Relaxed structures from a DFT study of these cases:
- an O vacancy with 2 N in place of 2 O beside it near the interface of amorphous SiO2 on amorphous InGaZnO4 (model 2)
- an O vacancy near the interface of amorphous SiO2 on amorphous InGaZnO4 (model 2)

They can include metastable forms and reference structures, such as a clean host or a free molecule. Learned potentials proposed many of the starting structures, and made any amorphous part.

A periodic cell (Ga20In20N2O147Si35Zn20, charge +1, net moment 1 μB), relaxed in HSE06:
244
Lattice="11 0 0 0 11 0 0 0 26.7144" pbc="T T T"
Si 6.454 8.151 0.029
O 3.389 9.168 0.061
In 10.958 9.299 0.125
In 8.942 6.361 0.205
Zn 8.995 1.52 0.321
N 7.192 2.509 0.478
O 6.926 6.671 0.571
Zn 10.871 3.715 0.672
O 9.608 10.768 0.95
Ga 2.622 10.641 1.071
Zn 2.609 7.616 1.157
O 9.682 8.011 1.339
Zn 5.842 1.434 1.405
O 6.246 8.935 1.433
O 4.386 0.246 1.685
O 4.02 6.412 1.66
Zn 2.475 2.641 1.752
O 1.435 9.318 1.781
O 9.722 2.667 1.955
O 1.728 0.949 2.141
O 1.177 4.167 2.068
N 9.171 5.423 2.11
In 8.234 9.4 2.303
Zn 10.594 0.807 2.455
In 7.866 3.525 2.494
In 5.798 6.842 2.558
Zn 10.691 6.798 2.604
O 3.8 3.471 2.785
O 1.55 6.967 2.904
In 2.928 5.337 3.129
O 6.591 2.01 3.301
Ga 4.697 10.349 3.314
O 7.564 7.647 3.514
O 8.971 10.906 3.523
O 6.771 5.11 3.603
Ga 1.747 8.712 3.614
O 3.624 8.891 3.648
In 0.078 3.639 3.768
O 6.466 10.244 3.792
Ga 8.523 5.974 3.96
Zn 4.792 2.469 4.099
O 0.229 1.679 4.223
Zn 1.989 0.87 4.298
O 9.183 4.134 4.424
O 4.499 6.361 4.372
O 3.959 0.657 4.451
Ga 7.394 0.742 4.489
O 10.084 6.82 4.536
O 0.99 10.081 4.613
O 1.59 4.703 5.021
Zn 10.138 0.158 5.147
Zn 6.955 8.705 5.171
Ga 5.759 5.211 5.301
Ga 3.781 7.777 5.447
O 1.87 7.855 5.517
O 8.689 1.423 5.647
O 4.561 3.757 5.56
O 5.096 9.044 5.978
Ga 2.772 3.708 6.134
O 6.697 6.76 6.117
O 8.371 9.641 6.121
O 6.234 1.033 6.21
O 2.4 1.88 6.233
In 0.323 6.404 6.153
In 9.085 3.309 6.43
O 7.071 4.266 6.387
In 4.391 0.082 6.488
Ga 1.157 9.541 6.46
O 0.058 0.034 6.908
O 4.014 6.714 7.014
O 9.587 5.349 7.12
Zn 7.947 0.439 7.308
Zn 6.233 2.738 7.302
Ga 7.772 5.825 7.328
O 2.761 9.945 7.253
Ga 0.951 1.548 7.399
O 10.943 3.078 7.393
O 10.934 8.382 7.439
Zn 5.597 7.767 7.515
Ga 9.105 8.877 7.592
O 2.854 4.179 7.891
O 8.103 2.319 8.143
O 1.102 6.139 8.169
O 8.245 7.436 8.335
Ga 3.011 6.019 8.367
O 4.49 0.648 8.568
Zn 0.005 4.56 8.663
O 8.424 10.154 8.798
Zn 3.386 2.57 8.871
O 5.447 3.108 9.012
O 1.713 1.507 9.073
O 7.213 5.301 9.065
O 5.463 8.775 9.071
Ga 0.695 7.874 9.239
In 3.592 9.755 9.172
O 2.604 7.785 9.53
Ga 8.643 2.726 9.839
O 4.207 5.81 9.809
Ga 8.733 6.228 9.822
Ga 5.685 4.694 9.926
O 0.536 9.62 10.05
O 9.515 4.424 10.146
Zn 9.858 10.604 10.063
O 10.008 1.542 10.174
O 10.341 7.131 10.219
In 7.066 9.002 10.317
In 5.316 1.375 10.413
Ga 0.741 2.009 10.527
O 3.745 2.678 10.849
O 1.073 3.818 10.875
O 7.388 2.173 11.113
O 3.511 10.595 11.062
Ga 3.727 7.1 11.151
O 7.894 7.168 11.189
O 6.121 10.671 11.315
O 8.74 9.771 11.547
Ga 2.768 3.918 11.684
O 5.958 4.783 11.749
In 1.595 10.128 11.76
Zn 10.594 4.672 11.936
O 5.316 7.89 11.904
O 0.956 1.123 12.112
O 3.033 5.685 12.25
In 9.668 7.974 12.265
O 2.72 8.278 12.271
In 7.644 0.424 12.474
Zn 6.929 3.408 12.682
O 10.787 6.327 12.817
In 6.706 6.447 12.79
In 4.415 9.669 12.759
Zn 1.487 7.037 13.152
O 0.307 9.081 13.295
O 6.225 1.849 13.522
O 2.632 3.421 13.453
O 10.352 3.452 13.633
O 8.092 4.728 13.563
O 2.439 10.487 13.814
O 8.973 0.71 13.911
In 0.985 2.116 13.905
O 8.174 7.604 13.855
O 5.62 10.492 14.195
In 3.503 5.067 14.284
O 5.301 6.206 14.442
Si 1.132 9.852 14.494
Si 9.181 4.08 14.597
Si 5.647 0.998 14.784
O 0.166 0.054 15.039
O 2.184 6.484 15.034
O 4.189 1.538 15.248
Si 9.525 10.986 15.207
Si 8.171 8.111 15.39
O 8.962 9.501 15.405
O 8.319 3.033 15.49
Si 5.31 7.213 15.746
O 4.029 8.199 15.667
O 1.442 8.886 15.745
O 1.677 2.449 15.751
O 9.862 5.011 15.754
O 6.606 8.13 15.835
Si 2.511 7.724 16.034
O 6.613 1.163 16.093
Si 3.196 2.388 16.169
O 3.903 3.962 16.206
O 8.874 7.224 16.524
O 9.193 0.799 16.559
Si 7.992 1.875 16.56
O 5.112 6.195 16.991
Si 9.398 5.816 17.076
Si 4.657 4.731 17.477
O 2.477 7.376 17.595
O 3.204 1.883 17.694
O 8.237 5.076 17.93
O 5.914 3.9 17.978
O 7.966 2.453 18.079
O 10.581 6.099 18.137
O 0.75 0.775 18.417
Si 7.407 3.873 18.597
O 3.63 4.818 18.693
Si 2.06 1.703 18.809
Si 2.519 7.837 19.138
O 9.922 9.7 19.142
O 1.468 3.133 19.267
O 2.859 9.4 19.291
Si 10.833 0.012 19.519
Si 10.838 6.454 19.692
O 1.111 7.428 19.792
O 2.898 0.96 19.994
O 3.627 7.046 19.994
O 7.385 4.024 20.223
Si 3.755 5.458 20.177
O 9.826 1.007 20.339
O 9.654 7.337 20.381
Si 9.298 8.913 20.447
O 0.076 5.052 20.49
Si 2.5 10.466 20.461
Si 1.254 3.942 20.642
O 0.909 10.482 20.617
O 7.686 9.028 20.681
O 5.188 5.253 20.828
O 2.601 4.752 21.051
Si 6.398 4.428 21.45
O 0.971 2.795 21.744
O 9.807 9.81 21.748
Si 9.407 0.419 21.799
O 3.119 10.059 21.874
O 7.808 0.319 22.077
Si 7.239 9.778 22.062
O 5.843 3.109 22.181
O 5.651 9.779 22.161
O 7.011 5.395 22.617
Si 4.346 10.433 22.828
O 4.495 1.025 22.905
O 10.091 1.356 22.923
Si 0.435 2.241 23.145
Si 5.079 2.411 23.408
O 7.811 9 23.365
O 9.345 4.973 23.504
O 3.848 3.331 23.984
Si 7.868 5.401 23.968
O 1.403 1.332 24.075
O 0.317 3.535 24.09
O 0.723 6.114 24.168
O 4.103 9.892 24.317
Si 10.657 4.935 24.431
O 6.119 2.193 24.644
O 2.946 7.549 24.642
O 8.177 6.833 24.742
Si 8.504 8.493 24.7
O 10.025 8.758 25.048
O 7.256 4.484 25.168
Si 1.866 6.514 25.258
Si 3.896 8.671 25.335
Si 3.467 3.723 25.511
O 2.636 5.095 25.637
O 5.311 7.945 25.641
Si 1.27 1.458 25.696
Si 6.404 3.249 25.859
O 10.205 4.971 26.009
O 7.654 8.967 26.009
O 2.522 2.513 26.212
O 10.89 2.063 26.275
O 4.891 3.756 26.315
O 1.5 10.968 26.28
O 1.19 7.21 26.547

A periodic cell (Ga20In20N2O147Si35Zn20), relaxed in HSE06:
244
Lattice="11 0 0 0 11 0 0 0 26.7144" pbc="T T T"
In 0.043 9.161 0.065
O 3.41 9.167 0.084
Zn 9.156 1.408 0.291
In 8.713 6.352 0.307
N 7.314 2.281 0.407
O 6.841 7.319 0.712
Zn 10.694 3.838 0.762
O 9.8 10.671 0.942
O 6.649 9.886 1.12
Ga 2.623 10.647 1.113
Zn 2.662 7.628 1.196
Zn 6.13 0.906 1.279
O 9.758 7.943 1.307
O 4.34 0.21 1.746
Zn 2.439 2.659 1.749
O 4.024 6.374 1.671
O 1.464 9.296 1.786
O 9.794 2.494 1.998
N 9.089 5.248 2.004
O 1.146 4.187 2.09
O 1.726 0.95 2.191
In 8.43 9.373 2.277
In 7.929 3.4 2.409
Zn 10.693 0.744 2.459
Zn 10.708 6.594 2.486
In 5.778 6.753 2.575
O 3.736 3.482 2.826
O 1.535 6.947 2.898
In 2.879 5.325 3.164
O 6.62 1.946 3.254
O 7.504 7.686 3.436
Ga 4.637 10.371 3.391
O 8.986 10.885 3.535
O 6.721 5.095 3.603
Ga 1.701 8.687 3.615
In 0.013 3.594 3.736
O 3.587 8.879 3.685
Ga 8.508 5.909 3.772
O 6.398 10.228 3.867
Zn 4.84 2.474 4.012
Zn 1.988 0.878 4.322
O 0.248 1.679 4.324
O 9.143 4.084 4.429
O 4.452 6.349 4.398
O 10.06 6.739 4.429
O 3.929 0.694 4.494
Ga 7.389 0.705 4.466
O 0.965 10.068 4.617
O 1.558 4.686 5.052
Zn 6.911 8.688 5.142
Zn 10.134 0.178 5.156
Ga 5.742 5.202 5.297
O 1.819 7.836 5.522
Ga 3.741 7.777 5.457
O 4.564 3.725 5.555
O 8.647 1.389 5.658
O 5.043 9.049 6.01
Ga 2.775 3.69 6.129
In 0.288 6.36 6.084
O 6.648 6.771 6.13
O 8.319 9.618 6.124
O 6.194 1.033 6.255
O 2.409 1.867 6.314
In 9.042 3.295 6.407
O 7.046 4.274 6.402
In 4.349 0.098 6.512
Ga 1.12 9.526 6.462
O 0.027 0.019 6.931
O 3.966 6.726 7.034
O 9.563 5.356 7.115
Zn 7.882 0.426 7.298
Zn 6.184 2.746 7.289
Ga 7.744 5.834 7.313
O 2.716 9.937 7.27
Ga 0.915 1.542 7.409
O 10.882 3.054 7.416
O 10.892 8.373 7.442
Zn 5.558 7.774 7.518
Ga 9.071 8.873 7.582
O 2.838 4.169 7.892
O 8.067 2.317 8.142
O 1.065 6.138 8.158
O 8.215 7.438 8.344
Ga 2.969 6.002 8.365
O 4.444 0.636 8.601
Zn 10.932 4.582 8.61
O 8.387 10.151 8.8
Zn 3.343 2.55 8.867
O 5.418 3.103 9.02
O 1.664 1.498 9.096
O 7.179 5.306 9.064
O 5.423 8.753 9.1
Ga 0.655 7.856 9.221
In 3.553 9.74 9.178
O 2.563 7.777 9.55
Ga 8.613 2.73 9.825
O 4.164 5.799 9.819
Ga 8.693 6.23 9.819
Ga 5.651 4.696 9.919
Zn 9.841 10.606 10.037
O 9.482 4.426 10.145
O 0.501 9.603 10.057
O 9.961 1.54 10.211
O 10.309 7.12 10.227
In 7.053 9.018 10.295
In 5.291 1.373 10.412
Ga 0.698 2.011 10.542
O 3.714 2.664 10.855
O 1.043 3.806 10.921
O 7.36 2.18 11.113
Ga 3.686 7.102 11.148
O 3.48 10.581 11.074
O 7.86 7.179 11.189
O 6.101 10.671 11.328
O 8.723 9.778 11.542
Ga 2.748 3.91 11.688
O 5.923 4.786 11.751
In 1.562 10.119 11.761
Zn 10.558 4.681 11.922
O 5.268 7.878 11.931
O 0.922 1.111 12.123
O 2.996 5.682 12.252
In 9.64 7.978 12.253
O 2.679 8.274 12.284
In 7.647 0.441 12.449
Zn 6.894 3.409 12.676
O 10.743 6.325 12.829
In 6.674 6.453 12.784
In 4.389 9.669 12.764
Zn 1.449 7.025 13.139
O 0.269 9.084 13.305
O 6.213 1.842 13.527
O 2.634 3.413 13.463
O 10.322 3.446 13.632
O 8.06 4.724 13.565
O 2.407 10.488 13.826
O 8.946 0.71 13.92
In 0.966 2.124 13.898
O 8.144 7.607 13.857
O 5.561 10.493 14.226
In 3.491 5.075 14.271
O 5.29 6.199 14.46
Si 1.101 9.85 14.5
Si 9.153 4.077 14.592
Si 5.621 1.004 14.789
O 2.155 6.476 15.017
O 0.138 0.049 15.059
Si 9.499 10.988 15.215
O 4.172 1.576 15.251
Si 8.147 8.112 15.391
O 8.931 9.504 15.418
O 8.295 3.039 15.502
O 1.646 2.469 15.747
O 9.842 5.012 15.743
O 4.001 8.19 15.668
O 1.415 8.876 15.749
Si 5.29 7.214 15.756
O 6.584 8.134 15.847
Si 2.481 7.71 16.019
O 6.585 1.171 16.104
Si 3.167 2.422 16.161
O 3.867 3.997 16.22
O 8.858 7.224 16.523
O 9.164 0.802 16.567
Si 7.965 1.88 16.569
O 5.097 6.212 17.014
Si 9.387 5.815 17.065
Si 4.643 4.743 17.489
O 2.447 7.323 17.573
O 3.174 1.928 17.688
O 8.232 5.081 17.93
O 5.91 3.905 17.954
O 7.95 2.458 18.091
O 10.584 6.083 18.116
O 0.721 0.83 18.431
Si 7.393 3.885 18.597
O 3.659 4.818 18.741
Si 2.043 1.742 18.812
Si 2.496 7.834 19.099
O 9.925 9.724 19.114
O 2.821 9.407 19.177
O 1.472 3.164 19.309
Si 10.829 0.03 19.53
Si 10.824 6.458 19.671
O 1.091 7.443 19.773
O 2.911 0.969 19.953
O 3.612 7.075 19.977
O 7.357 4.063 20.219
Si 3.763 5.494 20.212
O 9.617 7.342 20.313
O 9.814 0.994 20.378
Si 9.285 8.921 20.403
Si 2.525 10.462 20.377
O 0.069 5.077 20.496
O 7.672 9.074 20.64
O 0.939 10.491 20.594
Si 1.252 3.977 20.683
O 5.189 5.322 20.898
O 2.598 4.797 21.079
Si 6.393 4.446 21.476
O 9.852 9.771 21.705
O 3.243 10.002 21.717
Si 9.437 0.367 21.838
O 0.965 2.843 21.794
O 5.823 3.099 22.135
Si 7.28 9.688 22.11
O 7.853 0.228 22.193
O 5.709 9.687 22.379
O 7.036 5.331 22.686
O 4.529 1 22.823
Si 4.335 10.411 22.81
O 10.15 1.284 22.95
Si 0.423 2.269 23.192
O 7.981 8.746 23.225
Si 5.116 2.368 23.379
O 9.426 5.25 23.508
O 3.912 3.272 24.021
Si 7.915 5.392 24.031
O 1.45 1.429 24.117
O 0.124 3.537 24.105
O 0.945 6.021 24.184
O 3.805 9.963 24.252
Si 10.705 5.025 24.478
O 6.201 2.117 24.566
Si 8.66 8.385 24.622
O 3.214 7.449 24.732
O 8.052 6.811 24.893
O 10.207 8.515 24.932
O 7.386 4.373 25.198
Si 2.056 6.455 25.294
Si 3.932 8.781 25.338
O 5.514 8.548 25.54
Si 3.596 3.658 25.568
Si 1.329 1.486 25.747
O 2.805 5.045 25.717
Si 6.53 3.088 25.843
O 7.944 9.182 25.825
O 10.214 5.105 26.024
O 10.973 2.123 26.329
O 2.622 2.484 26.271
O 5.045 3.656 26.319
O 1.556 10.983 26.288
O 1.331 7.199 26.526
Si 6.63 8.757 26.668

A periodic cell (Ga20In20N2O147Si35Zn20), relaxed in HSE06:
244
Lattice="11 0 0 0 11 0 0 0 26.7144" pbc="T T T"
Si 6.439 8.237 0.018
O 3.37 9.19 0.061
In 10.948 9.255 0.117
Zn 9.028 1.492 0.321
In 8.831 6.308 0.335
N 7.21 2.479 0.451
O 6.816 6.732 0.553
Zn 10.714 3.817 0.783
O 9.616 10.727 0.941
Ga 2.603 10.659 1.075
Zn 2.61 7.633 1.168
O 9.693 7.998 1.34
Zn 5.861 1.425 1.401
O 6.258 9.038 1.411
O 4.371 0.268 1.685
O 4.005 6.415 1.66
Zn 2.448 2.654 1.75
O 1.428 9.327 1.78
O 9.739 2.51 1.997
O 1.185 4.165 2.083
N 9.243 5.279 2.087
O 1.719 0.951 2.166
In 8.266 9.391 2.276
Zn 10.622 0.763 2.461
In 7.938 3.516 2.473
Zn 10.711 6.686 2.538
In 5.786 6.832 2.545
O 3.792 3.471 2.786
O 1.55 6.97 2.903
In 2.911 5.331 3.128
O 6.608 2.021 3.286
Ga 4.684 10.362 3.31
O 7.535 7.664 3.487
O 8.978 10.883 3.534
O 6.754 5.12 3.59
Ga 1.718 8.716 3.606
O 3.601 8.908 3.649
In 0.015 3.644 3.732
Ga 8.542 5.967 3.811
O 6.443 10.26 3.812
Zn 4.811 2.485 4.084
Zn 1.991 0.886 4.288
O 0.252 1.709 4.285
O 3.948 0.678 4.445
O 4.478 6.368 4.377
Ga 7.404 0.741 4.458
O 9.16 4.121 4.474
O 10.077 6.806 4.498
O 0.978 10.093 4.612
O 1.574 4.709 5.039
Zn 10.149 0.201 5.143
Zn 6.93 8.702 5.146
Ga 5.769 5.224 5.277
Ga 3.759 7.789 5.436
O 1.844 7.866 5.517
O 4.563 3.766 5.561
O 8.663 1.412 5.654
O 5.065 9.062 5.98
Ga 2.771 3.717 6.128
In 0.31 6.386 6.108
O 6.662 6.781 6.137
O 8.316 9.642 6.139
O 6.2 1.055 6.224
O 2.427 1.884 6.285
In 9.062 3.31 6.43
O 7.054 4.285 6.401
In 4.359 0.106 6.48
Ga 1.136 9.544 6.454
O 0.043 0.039 6.917
O 3.973 6.748 7.024
O 9.573 5.365 7.154
Zn 7.895 0.436 7.288
Zn 6.198 2.758 7.288
Ga 7.752 5.842 7.321
O 2.734 9.96 7.261
Ga 0.94 1.555 7.398
O 10.91 3.07 7.42
O 10.909 8.395 7.445
Zn 5.567 7.789 7.507
Ga 9.084 8.885 7.585
O 2.843 4.186 7.892
O 8.075 2.322 8.145
O 1.082 6.155 8.162
Ga 2.986 6.021 8.361
O 8.223 7.455 8.352
O 4.468 0.652 8.58
Zn 10.954 4.592 8.628
O 8.402 10.166 8.803
Zn 3.361 2.568 8.862
O 5.428 3.118 9.016
O 1.687 1.508 9.086
O 7.19 5.317 9.069
O 5.437 8.772 9.085
Ga 0.669 7.876 9.225
In 3.571 9.761 9.167
O 2.578 7.798 9.549
Ga 8.622 2.739 9.83
O 4.174 5.812 9.816
Ga 8.71 6.239 9.819
Ga 5.66 4.707 9.921
Zn 9.848 10.62 10.046
O 0.51 9.62 10.058
O 9.977 1.553 10.202
O 9.49 4.434 10.155
O 10.325 7.13 10.228
In 7.069 9.023 10.284
In 5.302 1.384 10.404
Ga 0.715 2.023 10.529
O 3.726 2.679 10.851
O 1.053 3.821 10.906
O 7.368 2.187 11.115
Ga 3.692 7.114 11.146
O 3.491 10.596 11.065
O 7.873 7.186 11.189
O 6.108 10.676 11.316
O 8.73 9.787 11.544
Ga 2.756 3.924 11.684
O 5.931 4.793 11.751
In 1.575 10.134 11.759
Zn 10.569 4.689 11.928
O 5.279 7.887 11.918
O 0.933 1.127 12.113
O 3.002 5.695 12.252
In 9.648 7.986 12.255
O 2.691 8.288 12.286
In 7.643 0.443 12.453
Zn 6.902 3.418 12.679
O 10.755 6.335 12.832
In 6.68 6.462 12.781
In 4.403 9.678 12.75
Zn 1.458 7.043 13.148
O 0.277 9.093 13.301
O 6.208 1.854 13.524
O 2.633 3.425 13.457
O 10.331 3.46 13.638
O 8.067 4.736 13.569
O 2.409 10.506 13.82
O 8.942 0.721 13.92
In 0.972 2.13 13.894
O 8.148 7.616 13.855
O 5.578 10.498 14.211
In 3.487 5.083 14.276
O 5.285 6.212 14.451
Si 1.105 9.864 14.495
Si 9.159 4.089 14.597
Si 5.623 1.008 14.784
O 2.161 6.489 15.034
O 0.137 0.06 15.051
Si 9.499 10.997 15.212
O 4.17 1.559 15.254
Si 8.146 8.12 15.39
O 8.933 9.512 15.414
O 8.297 3.045 15.497
O 1.649 2.465 15.745
O 4.006 8.205 15.673
O 1.419 8.894 15.745
O 9.841 5.019 15.758
Si 5.289 7.221 15.751
O 6.584 8.14 15.844
Si 2.486 7.731 16.03
O 6.587 1.175 16.097
Si 3.168 2.409 16.165
O 3.873 3.982 16.211
O 8.854 7.234 16.523
O 9.166 0.809 16.566
Si 7.966 1.887 16.563
O 5.092 6.208 17.001
Si 9.373 5.825 17.075
Si 4.631 4.744 17.482
O 2.447 7.375 17.591
O 3.167 1.907 17.692
O 8.208 5.089 17.925
O 5.888 3.908 17.977
O 7.94 2.466 18.084
O 10.552 6.107 18.142
O 0.711 0.803 18.42
Si 7.381 3.887 18.599
O 3.611 4.831 18.703
Si 2.025 1.726 18.808
Si 2.491 7.849 19.129
O 9.886 9.722 19.144
O 1.442 3.156 19.277
O 2.83 9.415 19.264
Si 10.802 0.031 19.524
Si 10.811 6.469 19.697
O 1.083 7.447 19.787
O 2.872 0.974 19.98
O 3.599 7.064 19.99
O 7.359 4.05 20.221
Si 3.735 5.478 20.185
O 9.802 1.024 20.352
O 9.627 7.357 20.378
Si 2.479 10.477 20.441
O 0.056 5.072 20.498
Si 9.27 8.933 20.455
O 0.889 10.489 20.604
Si 1.232 3.96 20.659
O 7.66 9.047 20.696
O 5.171 5.286 20.834
O 2.581 4.771 21.058
Si 6.38 4.456 21.459
O 9.795 9.827 21.748
Si 9.388 0.433 21.816
O 0.951 2.811 21.755
O 3.116 10.064 21.84
O 7.791 0.325 22.097
Si 7.223 9.783 22.093
O 5.818 3.133 22.171
O 5.635 9.784 22.207
O 7 5.412 22.624
Si 4.315 10.461 22.823
O 4.471 1.052 22.858
O 10.074 1.373 22.93
Si 0.411 2.271 23.166
Si 5.06 2.425 23.399
O 7.814 8.993 23.37
O 9.342 5.032 23.491
O 3.836 3.341 23.987
Si 7.863 5.423 23.981
O 1.379 1.369 24.097
O 0.279 3.57 24.089
O 0.737 6.125 24.172
O 4.009 9.959 24.31
Si 10.636 4.976 24.452
O 6.108 2.185 24.62
O 2.955 7.568 24.637
Si 8.515 8.484 24.71
O 8.135 6.845 24.765
O 10.042 8.768 25.006
O 7.253 4.47 25.154
Si 1.879 6.528 25.259
Si 3.87 8.722 25.326
Si 3.471 3.733 25.522
O 2.665 5.119 25.636
O 5.324 8.076 25.592
Si 1.244 1.502 25.725
Si 6.414 3.227 25.848
O 10.165 5.022 26.008
O 7.686 8.995 26.014
O 2.52 2.536 26.224
O 1.483 0.009 26.296
O 10.877 2.127 26.297
O 4.904 3.745 26.309
O 1.209 7.229 26.546

A periodic cell (Ga20In20N2O147Si35Zn20, charge -1, net moment 1 μB), relaxed in HSE06:
244
Lattice="11 0 0 0 11 0 0 0 26.7144" pbc="T T T"
In 8.094 5.309 0.098
O 1.182 6.997 0.086
O 3.48 9.127 0.157
In 10.824 9.333 0.279
Zn 8.922 1.641 0.39
N 7.546 3.091 0.376
Zn 5.66 0.183 0.566
Zn 10.772 3.539 0.649
O 6.584 6.83 0.786
O 6.613 9.529 0.789
O 9.42 10.832 0.924
Ga 2.498 10.555 1.103
Zn 0.142 6.04 1.502
Zn 2.771 7.744 1.578
O 4.159 0.249 1.694
Zn 2.441 2.555 1.744
O 3.842 6.133 1.691
O 1.339 9.25 1.784
N 9.202 5.509 1.912
O 1.121 4.151 1.97
O 1.535 0.902 2.091
O 9.763 2.614 2.077
O 9.905 8.377 2.16
In 8.158 9.706 2.335
Zn 10.521 0.837 2.518
In 5.534 6.85 2.657
In 8.08 3.801 2.912
O 1.338 6.825 2.894
O 4.207 8.561 3.002
O 3.417 3.293 3.148
Ga 8.984 6.905 3.152
In 2.805 5.289 3.26
Ga 4.693 10.265 3.282
O 7.418 7.903 3.363
O 6.757 2.273 3.538
O 6.524 5.15 3.515
Ga 0.452 8.377 3.453
O 9.007 0.081 3.603
O 6.489 10.433 3.668
In 0.179 3.537 3.775
Zn 4.923 2.549 3.981
Zn 1.937 0.594 4.091
O 3.827 0.456 4.404
O 0.374 1.63 4.409
Ga 7.402 0.871 4.538
O 4.306 6.252 4.525
O 10.191 7.26 4.548
O 9.424 4.133 4.559
O 0.766 9.866 4.551
O 1.581 4.654 5.118
Zn 6.846 8.725 5.112
Zn 10.149 0.19 5.22
Ga 5.812 5.199 5.239
Ga 3.653 7.646 5.585
O 4.663 3.684 5.66
O 1.812 7.746 5.67
O 8.687 1.391 5.794
O 4.943 9.018 5.829
Ga 2.852 3.653 6.149
In 0.251 6.334 6.135
O 6.636 6.79 6.118
O 8.223 9.626 6.139
O 6.159 1.013 6.224
O 7.136 4.284 6.348
Ga 1.121 9.422 6.415
In 4.254 0.145 6.462
O 2.577 1.828 6.462
In 9.123 3.303 6.47
O 0.108 10.97 6.923
Zn 6.147 2.802 7.199
O 9.605 5.368 7.191
O 4.006 6.744 7.179
Zn 7.826 0.444 7.346
Ga 7.762 5.844 7.268
O 2.71 9.899 7.252
Ga 0.987 1.486 7.416
O 10.945 3.003 7.5
Zn 5.608 7.815 7.468
O 10.858 8.356 7.482
Ga 9.049 8.874 7.556
O 2.819 4.157 7.915
O 8.031 2.339 8.17
O 1.072 6.126 8.246
O 8.198 7.442 8.339
Ga 2.962 5.969 8.422
O 4.459 0.606 8.589
Zn 0.029 4.522 8.704
Zn 3.344 2.5 8.834
O 8.383 10.15 8.799
O 5.414 3.097 8.979
O 7.17 5.301 9.028
O 5.447 8.785 9.043
O 1.683 1.413 9.132
Ga 0.637 7.833 9.237
In 3.558 9.722 9.152
O 2.559 7.782 9.615
Ga 8.603 2.718 9.838
Ga 8.686 6.2 9.792
Ga 5.653 4.677 9.894
O 4.132 5.74 9.882
Zn 9.828 10.588 10.042
O 0.462 9.562 10.091
O 9.943 1.518 10.23
O 9.464 4.404 10.181
O 10.294 7.083 10.249
In 7.061 8.993 10.261
In 5.322 1.371 10.364
Ga 0.69 1.967 10.533
O 3.727 2.636 10.839
O 1.033 3.777 10.886
O 7.352 2.149 11.126
O 3.459 10.528 11.064
Ga 3.646 7.079 11.169
O 7.842 7.149 11.167
O 6.085 10.645 11.3
O 8.706 9.742 11.54
Ga 2.749 3.88 11.658
O 5.949 4.744 11.732
In 1.556 10.076 11.76
Zn 10.545 4.649 11.929
O 5.25 7.845 11.905
O 0.901 1.068 12.116
In 9.63 7.936 12.23
O 2.954 5.647 12.268
In 7.62 0.397 12.438
O 2.675 8.24 12.351
Zn 6.9 3.378 12.691
In 4.389 9.639 12.729
In 6.65 6.423 12.751
O 10.725 6.285 12.854
Zn 1.422 6.997 13.175
O 0.259 9.037 13.31
O 2.621 3.36 13.435
O 6.192 1.812 13.528
O 10.334 3.41 13.645
O 8.059 4.675 13.613
O 8.121 7.549 13.833
O 2.387 10.478 13.828
O 8.905 0.614 13.929
In 0.968 2.067 13.885
O 5.561 10.443 14.194
In 3.451 5.025 14.266
O 5.257 6.154 14.43
Si 1.096 9.81 14.495
Si 9.167 4.023 14.619
Si 5.604 0.948 14.77
O 2.137 6.422 15.066
O 0.122 10.997 15.055
Si 9.489 10.888 15.204
O 4.152 1.492 15.254
Si 8.122 8.03 15.371
O 8.965 9.388 15.417
O 8.327 2.944 15.498
O 1.63 2.409 15.739
Si 5.269 7.162 15.727
O 3.99 8.148 15.666
O 1.412 8.839 15.748
O 9.855 4.931 15.803
O 6.556 8.095 15.811
Si 2.475 7.676 16.039
O 6.573 1.09 16.079
Si 3.148 2.345 16.157
O 3.851 3.919 16.189
Si 7.965 1.772 16.536
O 8.764 7.109 16.514
O 9.143 0.677 16.565
O 5.085 6.145 16.979
Si 9.36 5.75 17.107
Si 4.641 4.67 17.443
O 2.459 7.342 17.606
O 3.14 1.839 17.683
O 5.911 3.818 17.867
O 8.241 4.961 17.969
O 7.936 2.327 18.057
O 10.5 6.146 18.185
O 0.706 0.698 18.439
Si 7.373 3.743 18.557
O 3.645 4.733 18.685
Si 2.001 1.657 18.804
Si 2.538 7.786 19.151
O 1.41 3.088 19.263
O 2.917 9.342 19.318
O 9.8 9.699 19.31
Si 10.814 10.96 19.587
Si 10.819 6.464 19.742
O 1.128 7.396 19.81
O 2.859 0.928 19.981
O 3.65 6.966 19.974
O 7.299 3.799 20.165
Si 3.764 5.377 20.17
O 9.916 1.049 20.4
O 0.06 5.032 20.484
O 9.698 7.36 20.511
Si 2.521 10.425 20.462
Si 1.222 3.907 20.644
O 0.929 10.359 20.607
Si 9.283 8.918 20.678
O 5.178 5.13 20.832
O 2.582 4.704 21.026
O 7.705 8.959 21.079
Si 6.46 4.381 21.425
O 0.969 2.771 21.758
Si 9.4 0.522 21.852
O 9.831 9.915 21.896
O 3.185 10.096 21.868
O 7.784 0.455 21.983
O 7.303 5.461 22.246
Si 7.268 9.932 22.334
O 5.937 3.18 22.364
O 5.679 9.822 22.414
Si 4.314 10.478 22.937
O 4.514 1.071 23.004
O 10.038 1.483 22.974
Si 0.453 2.254 23.187
O 9.522 4.899 23.431
Si 5.133 2.445 23.532
O 8.756 7.303 23.538
Si 8.169 5.787 23.572
O 7.87 9.652 23.817
O 1.373 1.237 24.056
O 3.896 3.327 24.126
O 0.502 3.531 24.149
O 0.789 6.083 24.346
O 3.881 9.914 24.375
Si 10.714 4.881 24.501
Si 8.832 8.563 24.555
O 6.157 2.163 24.773
O 7.369 5.448 24.908
O 2.996 7.438 24.883
O 10.264 9.048 25.054
Si 3.917 8.662 25.407
Si 1.902 6.407 25.485
O 5.476 8.205 25.465
Si 3.415 3.589 25.648
Si 1.202 1.329 25.683
O 2.658 4.978 25.808
O 8.098 8.091 25.935
O 10.163 4.838 26.025
O 10.819 1.935 26.222
O 2.437 2.373 26.242
Si 6.154 2.632 26.333
O 1.461 10.857 26.271
O 4.755 3.441 26.586
Si 6.625 8.155 26.591
